Relaxed structures from a DFT study of Hf on Al's site in InAl7N8 (Cm)

They can include metastable forms and reference structures, such as a clean host or a free molecule. Learned potentials proposed many of the starting structures, and made any amorphous part.

A periodic cell (Al27HfIn4N32, charge -1), relaxed in r2SCAN:
64
Lattice="-5.0701 6.3149 5.4776 5.0701 6.3149 -5.4776 -5.1002 6.3149 -5.4806" pbc="T T T"
Al 0.007 11.013 -8.181
N -0.724 9.467 -7.442
Al -2.61 9.478 -7.319
Al -2.574 12.603 -7.274
Al -2.826 15.851 -7.305
N -0.667 12.511 -7.217
N -3.149 9.479 -5.468
In -0.006 9.511 -5.484
N 2.1 9.494 -5.47
N -3.003 12.643 -5.455
N 1.927 6.319 -5.446
N -3.267 15.793 -5.439
Al -2.479 7.883 -4.585
N -5.754 8.044 -4.581
N -0.615 7.774 -4.516
Al 2.529 7.913 -4.547
N -5.738 10.971 -4.51
Al -2.559 11.068 -4.521
N -0.69 11.19 -4.476
Al -2.586 14.238 -4.515
N -5.716 14.282 -4.432
N -5.692 17.349 -4.418
Al -0.008 4.725 -2.786
N -3.028 7.875 -2.797
Al -0.031 7.873 -2.755
N -3.152 4.714 -2.718
N 1.896 4.753 -2.706
N 1.897 7.857 -2.723
N -3.208 11.035 -2.712
Al -5.14 11.101 -2.745
Al -0.074 11.095 -2.736
Al -5.081 14.23 -2.708
N -3.189 14.237 -2.683
Hf -5.135 7.999 -2.547
N -6.127 9.702 -2.087
N -0.686 6.291 -2.006
N -0.573 9.475 -1.85
Al -7.588 12.631 -1.85
N -0.737 12.635 -1.933
Al -2.485 3.16 -1.819
N -0.573 3.18 -1.828
Al -2.555 6.298 -1.836
Al -2.552 9.451 -1.771
Al -2.612 12.633 -1.816
N -5.667 12.666 -1.825
In -4.921 9.34 -0.142
Al 0 3.198 -0.007
N -3.114 6.323 0.026
In 0.006 6.336 -0.043
N -7.997 12.614 -0.018
Al -5.09 12.59 0.012
In -10.097 12.651 -0.024
Al -5.09 6.392 0.079
N -2.631 9.526 0.107
Al -0.169 9.497 0.063
Al -7.584 11.009 0.915
N -5.685 11.069 0.932
Al -2.524 4.741 0.966
Al -2.487 7.898 0.98
Al -2.466 11.106 0.996
N -5.809 7.797 1.092
N -3.268 4.829 2.726
Al -5.105 7.886 2.774
N -3.181 7.887 2.773

A periodic cell (Al27HfIn4N32, atomic moments summing to 0.6 μB), relaxed in r2SCAN:
64
Lattice="-5.0701 6.3149 5.4776 5.0701 6.3149 -5.4776 -5.1002 6.3149 -5.4806" pbc="T T T"
Al -0.021 10.98 -8.206
N -0.741 9.453 -7.442
Al -2.622 9.473 -7.319
Al -2.579 12.588 -7.283
Al -2.724 15.849 -7.293
N -0.676 12.472 -7.241
N -2.95 6.318 -5.481
Al -0.026 6.299 -5.46
N 1.919 6.32 -5.454
N -3.157 9.482 -5.462
In -0.006 9.511 -5.494
N 2.099 9.494 -5.475
N -3.007 12.641 -5.46
N -3.205 15.796 -5.44
Al -2.486 7.901 -4.572
Al 2.513 7.908 -4.558
N -5.772 8.031 -4.57
N -0.62 7.789 -4.495
N -5.742 10.959 -4.489
Al -2.549 11.068 -4.526
N -0.676 11.187 -4.47
Al -2.574 14.221 -4.512
N -5.746 14.322 -4.463
N -5.736 17.285 -4.459
Al -0.016 4.739 -2.765
N -3.047 7.916 -2.753
N -3.174 4.727 -2.722
N 1.886 4.744 -2.722
Al -0.003 7.88 -2.744
N 1.936 7.879 -2.713
N -3.192 11.037 -2.71
Al -5.112 11.12 -2.746
Al -0.033 11.098 -2.739
Al -5.099 14.233 -2.725
N -3.198 14.238 -2.699
Hf -5.126 7.931 -2.591
N -0.685 6.309 -1.991
N -5.961 9.681 -1.973
N -0.727 12.635 -1.943
Al -2.497 3.164 -1.826
N -0.582 3.179 -1.828
Al -2.555 6.299 -1.822
Al -2.46 9.496 -1.806
N -0.541 9.485 -1.829
Al -7.588 12.645 -1.842
Al -2.608 12.643 -1.822
N -5.67 12.671 -1.826
In -5.016 9.381 -0.053
Al -0.008 3.194 -0.005
N -3.122 6.319 0.025
In -0.005 6.335 -0.023
N -2.866 9.51 0.028
Al -0.047 9.484 0.046
In -10.124 12.626 -0.024
Al -5.093 6.371 0.055
Al -7.59 11.04 0.935
Al -2.525 4.743 0.957
Al -2.52 7.908 0.956
N -5.709 11.117 0.963
Al -2.515 11.077 0.964
N -5.795 7.781 1.079
N -3.212 4.8 2.743
Al -5.101 7.886 2.774
N -3.184 7.885 2.759

A periodic cell (Al55HfIn8N64, charge +1), relaxed in r2SCAN:
128
Lattice="-10.1702 -6.3149 -0.003 10.1702 -6.3149 0.003 0.0301 -6.3149 10.9582" pbc="T T T"
N -2.981 -9.465 0
N 1.927 -9.476 0.026
N -8.049 -6.313 0.007
Al -5.091 -6.32 0.031
N -3.145 -6.319 0.026
N 2.124 -6.317 0.009
Al 5.052 -6.322 0.034
N 7.004 -6.33 0.021
N -2.952 -3.16 0.006
Al -0.019 -3.165 0.035
N 1.934 -3.159 0.029
Al -2.594 -11.056 0.906
Al 2.596 -11.05 0.919
N -0.703 -10.938 0.883
N -0.649 -8.015 1.019
Al -7.615 -7.897 0.953
Al -2.537 -7.896 0.953
Al 2.554 -7.893 0.954
Al 7.633 -7.901 0.959
N -5.744 -7.776 1.015
N 4.426 -7.787 1.017
N -5.717 -4.849 1.005
N 4.446 -4.849 1.021
Al -2.531 -4.739 0.956
Al 2.56 -4.74 0.958
N -0.651 -4.626 1.016
N -0.654 -1.692 1.024
N -3.115 -11.075 2.766
Hf -0.055 -11.041 2.769
N 1.994 -11.032 2.761
N -8.257 -7.915 2.766
Al -5.088 -7.876 2.751
N -3.181 -7.867 2.757
N 1.911 -7.913 2.767
Al 5.081 -7.881 2.755
N 6.988 -7.896 2.763
Al -0.001 -7.844 2.758
Al -5.085 -4.757 2.756
N -3.177 -4.759 2.76
Al 5.098 -4.76 2.759
Al 0.006 -4.723 2.754
N 1.923 -4.721 2.765
Al 0 -1.667 2.764
N -5.774 -6.322 3.529
N 4.396 -6.315 3.527
N -0.71 -3.191 3.529
N -0.758 -9.35 3.592
N -0.617 -12.76 3.736
Al -2.542 -12.685 3.683
Al 2.534 -12.665 3.674
Al -7.562 -9.482 3.656
N -5.635 -9.48 3.662
N 4.533 -9.47 3.671
Al 7.573 -9.491 3.659
Al -2.654 -9.434 3.679
Al 2.637 -9.443 3.67
Al -2.49 -6.308 3.654
N -0.567 -6.292 3.668
Al 2.504 -6.311 3.657
N -2.968 -12.639 5.501
N 1.941 -12.634 5.506
N -8.033 -9.475 5.482
Al -5.102 -9.474 5.527
N -3.153 -9.473 5.519
In 0.033 -9.458 5.541
N 2.134 -9.476 5.482
Al 5.089 -9.477 5.524
N 7.034 -9.478 5.51
In -5.05 -6.318 5.485
N -2.944 -6.317 5.485
Al -0.005 -6.308 5.516
N 1.949 -6.317 5.506
In 5.092 -6.318 5.493
In 0.024 -3.164 5.479
Al -0.005 -12.668 5.571
Al -2.528 -14.219 6.445
Al 2.567 -14.217 6.441
Al -7.609 -11.051 6.439
Al -2.536 -11.058 6.44
Al 2.571 -11.054 6.44
Al 7.654 -11.055 6.44
Al -2.527 -7.89 6.441
Al 2.568 -7.894 6.44
N -0.65 -14.118 6.514
N -0.651 -11.174 6.49
N -5.734 -10.938 6.501
N 4.443 -10.941 6.494
N -5.73 -8.006 6.495
N 4.44 -8.016 6.498
N -0.648 -7.769 6.501
N -0.639 -4.851 6.496
N -3.166 -14.227 8.246
Al 0.01 -14.192 8.241
N 1.923 -14.193 8.245
Al 5.091 -14.227 8.238
N -8.25 -11.071 8.246
Al 0.007 -11.072 8.24
N 1.92 -11.072 8.24
Al 10.176 -11.067 8.235
Al -5.076 -11.035 8.24
N -3.161 -11.035 8.246
Al 5.091 -11.035 8.238
N 7.006 -11.035 8.246
N -3.165 -7.916 8.243
Al 0.007 -7.875 8.236
N 1.921 -7.875 8.244
Al 5.092 -7.916 8.239
N -0.692 -12.631 9.003
N -5.776 -9.474 9.004
N 4.385 -9.476 9
N -0.702 -6.316 8.991
Al -2.484 -15.786 9.126
N -0.561 -15.781 9.126
Al 2.51 -15.788 9.126
Al -7.553 -12.631 9.126
N -5.638 -12.633 9.143
Al -2.582 -12.632 9.132
Al 2.61 -12.631 9.133
N 4.528 -12.631 9.144
Al 7.578 -12.634 9.126
Al -2.474 -9.475 9.132
N -0.551 -9.472 9.142
Al 2.5 -9.475 9.13
Al 0.013 -15.755 10.937
In -5.03 -9.467 10.95
In 0.052 -6.361 10.91
In 0.042 -12.627 10.952
In 5.107 -9.465 10.95

A periodic cell (Al27HfIn4N32, charge +1), relaxed in HSE06:
64
Lattice="-5.0701 6.3149 5.4776 5.0701 6.3149 -5.4776 -5.1002 6.3149 -5.4806" pbc="T T T"
Al -0.033 10.977 -8.201
N -0.745 9.449 -7.434
Al -2.629 9.463 -7.314
Al -2.569 12.581 -7.276
Al -2.682 15.831 -7.278
N -0.644 12.506 -7.222
N -2.978 6.323 -5.475
N 1.906 6.305 -5.461
N -3.173 9.468 -5.455
In -0.009 9.485 -5.495
N 2.089 9.486 -5.482
In -5.097 12.634 -5.465
N -3 12.626 -5.454
Al -0.038 6.32 -5.448
Al -0.035 12.593 -5.389
Al -5.123 15.786 -5.423
N -3.181 15.795 -5.434
Al -2.499 7.897 -4.558
Al 2.48 7.894 -4.573
N -5.797 8.004 -4.609
N -0.632 7.795 -4.467
N -5.752 10.934 -4.463
Al -2.56 11.047 -4.518
Al -2.558 14.208 -4.523
N -5.761 14.318 -4.465
N -5.754 17.272 -4.464
N -0.686 11.135 -4.447
N -3.191 4.727 -2.712
N 1.886 4.741 -2.719
Al -0.02 4.759 -2.729
Hf -5.15 7.909 -2.717
N -3.09 7.92 -2.713
Al 0.004 7.877 -2.719
N 1.959 7.876 -2.71
N -3.193 11.027 -2.706
Al -5.103 11.102 -2.723
Al -0.02 11.072 -2.725
Al -5.103 14.229 -2.727
N -3.189 14.228 -2.716
N -0.729 12.632 -1.977
N -0.686 6.317 -1.945
N -5.854 9.601 -1.886
Al -2.508 3.157 -1.834
N -0.59 3.166 -1.848
Al -2.559 6.286 -1.808
Al -2.452 9.506 -1.805
N -0.544 9.477 -1.803
Al -7.587 12.643 -1.835
Al -2.614 12.635 -1.832
N -5.67 12.659 -1.815
In 0.027 12.592 -0.059
Al -0.019 3.194 -0.025
N -3.154 6.315 0.025
N -2.962 9.474 0.006
In -5.059 9.503 0.057
Al -2.536 4.732 0.956
N -5.743 7.785 0.991
Al -2.536 7.895 0.96
Al -7.622 11.059 0.957
Al -2.533 11.057 0.957
N -5.748 11.181 1.017
Al -5.097 7.878 2.742
N -3.184 4.772 2.76
N -3.186 7.877 2.76

A periodic cell (Al27HfIn4N32, net moment 1 μB), relaxed in HSE06:
64
Lattice="-5.0701 6.3149 5.4776 5.0701 6.3149 -5.4776 -5.1002 6.3149 -5.4806" pbc="T T T"
Al -0.026 10.974 -8.2
N -0.742 9.446 -7.434
Al -2.627 9.465 -7.316
Al -2.583 12.579 -7.277
Al -2.726 15.841 -7.288
N -0.679 12.469 -7.234
Al -0.027 6.292 -5.456
N 1.919 6.315 -5.45
N -3.16 9.474 -5.458
In -0.007 9.501 -5.491
N 2.093 9.488 -5.472
N -3.011 12.632 -5.454
N -3.208 15.791 -5.433
Al -2.487 7.892 -4.572
Al 2.508 7.903 -4.554
N -5.776 8.024 -4.572
N -0.62 7.784 -4.493
N -5.743 10.952 -4.48
Al -2.554 11.058 -4.519
N -0.681 11.171 -4.467
Al -2.578 14.214 -4.507
N -5.752 14.313 -4.462
N -5.741 17.281 -4.455
Al -0.021 4.735 -2.759
N -3.054 7.907 -2.753
N -3.177 4.722 -2.714
N 1.881 4.737 -2.716
Al -0.008 7.873 -2.739
N 1.933 7.87 -2.708
N -3.196 11.028 -2.704
Al -5.119 11.106 -2.732
Al -0.04 11.09 -2.734
Al -5.104 14.227 -2.722
N -3.202 14.232 -2.695
Hf -5.13 7.919 -2.6
N -0.687 6.304 -1.979
N -5.957 9.663 -1.954
N -0.729 12.628 -1.937
Al -2.501 3.158 -1.823
N -0.586 3.172 -1.826
Al -2.559 6.294 -1.815
Al -2.464 9.486 -1.801
N -0.547 9.477 -1.821
Al -7.589 12.637 -1.842
Al -2.612 12.636 -1.819
N -5.672 12.664 -1.821
Al -0.013 3.19 -0.003
N -3.125 6.307 0.033
In -0.006 6.326 -0.014
In -5.02 9.389 -0.031
N -2.882 9.502 0.032
In -10.127 12.615 -0.024
N -8.026 12.626 -0.003
Al -5.096 6.358 0.065
Al -0.05 9.479 0.053
Al -7.597 11.036 0.941
Al -2.528 4.734 0.967
Al -2.528 7.902 0.958
N -5.716 11.116 0.971
Al -2.523 11.068 0.968
N -5.795 7.778 1.076
N -3.219 4.791 2.751
Al -5.107 7.879 2.774
N -3.188 7.879 2.764

A periodic cell (Al27HfIn4N32, charge -1), relaxed in HSE06:
64
Lattice="-5.0701 6.3149 5.4776 5.0701 6.3149 -5.4776 -5.1002 6.3149 -5.4806" pbc="T T T"
Al 0.005 11.015 -8.179
N -0.724 9.468 -7.439
Al -2.611 9.476 -7.32
Al -2.574 12.6 -7.275
Al -2.819 15.849 -7.307
N -0.664 12.519 -7.215
N -3.144 9.478 -5.467
In -0.001 9.511 -5.487
N 2.099 9.496 -5.469
N -3.003 12.644 -5.455
N 1.932 6.324 -5.446
N -3.266 15.793 -5.439
Al -2.478 7.88 -4.583
N -5.754 8.047 -4.588
N -0.611 7.775 -4.524
Al 2.53 7.916 -4.545
N -5.734 10.973 -4.507
Al -2.558 11.068 -4.521
N -0.688 11.184 -4.478
Al -2.584 14.239 -4.515
N -5.719 14.282 -4.435
N -5.694 17.351 -4.418
Al -0.008 4.726 -2.79
N -3.035 7.875 -2.797
Al -0.037 7.872 -2.758
N -3.152 4.715 -2.717
N 1.896 4.752 -2.706
N 1.893 7.855 -2.72
N -3.21 11.035 -2.712
Al -5.144 11.096 -2.737
Al -0.078 11.095 -2.736
Al -5.083 14.233 -2.71
N -3.188 14.24 -2.684
Hf -5.144 7.994 -2.561
N -6.115 9.691 -2.077
N -0.683 6.29 -2.002
Al -7.587 12.63 -1.851
N -0.735 12.637 -1.93
Al -2.485 3.162 -1.818
N -0.572 3.181 -1.83
Al -2.553 6.299 -1.835
Al -2.547 9.451 -1.772
N -0.57 9.473 -1.847
Al -2.612 12.633 -1.817
N -5.666 12.668 -1.826
In -4.922 9.349 -0.132
Al 0.001 3.201 -0.009
N -3.111 6.318 0.027
In 0.008 6.336 -0.041
N -7.999 12.613 -0.019
Al -5.085 12.586 0.012
In -10.096 12.651 -0.024
Al -5.087 6.391 0.084
N -2.655 9.524 0.105
Al -0.167 9.499 0.064
Al -7.585 11.009 0.915
N -5.687 11.066 0.928
Al -2.522 4.74 0.972
Al -2.492 7.9 0.979
Al -2.472 11.102 0.994
N -5.805 7.805 1.084
N -3.271 4.827 2.73
Al -5.107 7.886 2.769
N -3.18 7.884 2.773

A periodic cell (Al27HfIn4N32, charge +1), relaxed in DD-RSH-CAM:
64
Lattice="-5.0701 6.3149 5.4776 5.0701 6.3149 -5.4776 -5.1002 6.3149 -5.4806" pbc="T T T"
Al -0.035 10.974 -8.201
N -0.744 9.448 -7.435
Al -2.628 9.463 -7.315
Al -2.569 12.579 -7.274
Al -2.68 15.833 -7.278
N -0.645 12.503 -7.221
N -2.979 6.323 -5.475
N 1.907 6.304 -5.461
N -3.172 9.467 -5.455
In -0.012 9.485 -5.494
N 2.088 9.486 -5.483
In -5.1 12.634 -5.463
N -3 12.625 -5.454
Al -0.039 6.32 -5.446
Al -0.036 12.592 -5.386
Al -5.124 15.786 -5.422
N -3.18 15.795 -5.434
Al -2.497 7.894 -4.558
Al 2.481 7.895 -4.576
N -5.798 8.005 -4.614
N -0.632 7.793 -4.466
N -5.752 10.932 -4.462
Al -2.559 11.049 -4.518
Al -2.556 14.206 -4.524
N -5.761 14.32 -4.464
N -5.755 17.27 -4.463
N -0.687 11.136 -4.446
N -3.191 4.728 -2.712
N 1.886 4.74 -2.719
Al -0.02 4.76 -2.729
Hf -5.149 7.908 -2.718
N -3.084 7.919 -2.713
Al 0.004 7.876 -2.72
N 1.962 7.877 -2.71
N -3.194 11.028 -2.707
Al -5.105 11.104 -2.722
Al -0.02 11.072 -2.727
Al -5.104 14.23 -2.728
N -3.19 14.228 -2.717
N -0.729 12.632 -1.982
N -0.684 6.317 -1.946
N -5.854 9.604 -1.885
Al -2.508 3.157 -1.833
N -0.592 3.166 -1.85
Al -2.555 6.285 -1.808
Al -2.45 9.507 -1.803
N -0.544 9.477 -1.803
Al -7.588 12.643 -1.835
Al -2.613 12.635 -1.833
N -5.672 12.661 -1.815
In 0.023 12.59 -0.063
Al -0.021 3.194 -0.026
N -3.152 6.315 0.025
N -2.962 9.475 0.007
In -5.063 9.507 0.062
Al -2.535 4.729 0.956
N -5.743 7.783 0.991
Al -2.534 7.897 0.96
Al -7.622 11.062 0.957
Al -2.532 11.055 0.957
N -5.75 11.186 1.02
Al -5.098 7.877 2.74
N -3.184 4.772 2.759
N -3.186 7.878 2.76

A periodic cell (Al27HfIn4N32, charge -1), relaxed in DD-RSH-CAM:
64
Lattice="-5.0701 6.3149 5.4776 5.0701 6.3149 -5.4776 -5.1002 6.3149 -5.4806" pbc="T T T"
Al 0.002 11.012 -8.18
N -0.724 9.466 -7.441
Al -2.611 9.476 -7.322
Al -2.574 12.598 -7.274
Al -2.81 15.85 -7.307
N -0.665 12.516 -7.216
N -3.143 9.478 -5.467
In -0.004 9.512 -5.487
N 2.098 9.496 -5.47
N -3.003 12.644 -5.457
N 1.933 6.323 -5.447
N -3.261 15.794 -5.439
Al -2.475 7.877 -4.584
N -5.757 8.049 -4.591
N -0.611 7.774 -4.522
Al 2.53 7.917 -4.548
N -5.734 10.969 -4.505
Al -2.556 11.07 -4.521
N -0.688 11.185 -4.476
Al -2.582 14.236 -4.515
N -5.721 14.287 -4.434
N -5.696 17.346 -4.417
Al -0.009 4.729 -2.787
N -3.03 7.872 -2.799
Al -0.036 7.871 -2.758
N -3.154 4.715 -2.716
N 1.896 4.751 -2.708
N 1.896 7.856 -2.721
N -3.211 11.036 -2.713
Al -5.147 11.096 -2.737
Al -0.075 11.095 -2.737
Al -5.085 14.232 -2.711
N -3.19 14.239 -2.685
Hf -5.139 7.99 -2.561
N -6.108 9.69 -2.07
N -0.68 6.292 -2
Al -7.588 12.632 -1.851
N -0.735 12.636 -1.935
Al -2.486 3.162 -1.818
N -0.574 3.182 -1.832
Al -2.549 6.297 -1.836
Al -2.544 9.45 -1.773
N -0.569 9.474 -1.846
Al -2.61 12.634 -1.819
N -5.668 12.669 -1.826
In -4.93 9.358 -0.121
Al -0.002 3.201 -0.01
N -3.107 6.316 0.029
In 0.006 6.336 -0.036
In -10.102 12.649 -0.027
N -8.002 12.615 -0.021
Al -5.085 12.589 0.013
Al -5.087 6.389 0.085
N -2.663 9.525 0.103
Al -0.166 9.498 0.065
Al -7.587 11.013 0.916
N -5.691 11.077 0.935
Al -2.52 4.737 0.972
Al -2.491 7.903 0.977
Al -2.471 11.099 0.992
N -5.804 7.803 1.084
N -3.269 4.825 2.731
Al -5.109 7.886 2.767
N -3.182 7.886 2.771

A periodic cell (Al27HfIn4N32, net moment 1 μB), relaxed in DD-RSH-CAM:
64
Lattice="-5.0701 6.3149 5.4776 5.0701 6.3149 -5.4776 -5.1002 6.3149 -5.4806" pbc="T T T"
Al -0.029 10.972 -8.201
N -0.741 9.445 -7.437
Al -2.625 9.466 -7.318
Al -2.583 12.577 -7.278
Al -2.72 15.842 -7.289
N -0.682 12.464 -7.237
Al -0.03 6.295 -5.455
N 1.917 6.313 -5.451
N -3.156 9.473 -5.46
In -0.011 9.505 -5.491
N 2.091 9.485 -5.472
N -3.013 12.633 -5.455
Al -5.145 15.793 -5.427
N -3.204 15.792 -5.433
Al -2.488 7.89 -4.567
Al 2.509 7.901 -4.555
N -5.779 8.023 -4.571
N -0.622 7.785 -4.494
N -5.744 10.947 -4.48
Al -2.551 11.061 -4.521
N -0.679 11.177 -4.465
Al -2.575 14.211 -4.507
N -5.752 14.316 -4.461
N -5.738 17.277 -4.456
Al -0.022 4.737 -2.759
N -3.178 4.721 -2.715
N 1.88 4.736 -2.72
N -3.053 7.906 -2.749
Al -0.013 7.873 -2.739
N 1.929 7.871 -2.708
N -3.196 11.031 -2.707
Al -5.119 11.105 -2.735
Al -0.038 11.091 -2.735
Al -5.105 14.227 -2.722
N -3.201 14.231 -2.695
Hf -5.13 7.919 -2.595
N -0.683 6.302 -1.976
N -5.951 9.666 -1.949
N -0.729 12.627 -1.94
Al -2.502 3.157 -1.82
N -0.587 3.173 -1.825
Al -2.554 6.291 -1.815
Al -2.465 9.489 -1.801
N -0.551 9.479 -1.819
Al -7.591 12.638 -1.84
Al -2.61 12.635 -1.82
N -5.674 12.663 -1.824
Al -0.013 3.185 -0.001
N -3.118 6.305 0.033
In -0.009 6.325 -0.008
In -5.028 9.389 -0.033
N -2.89 9.503 0.031
In -10.132 12.618 -0.022
N -8.028 12.627 -0.003
Al -5.094 6.362 0.063
Al -7.596 11.041 0.942
Al -2.527 4.73 0.964
Al -2.526 7.904 0.956
N -5.717 11.12 0.973
Al -2.517 11.067 0.966
N -5.795 7.779 1.08
N -3.216 4.789 2.751
Al -5.107 7.878 2.776
N -3.187 7.88 2.762
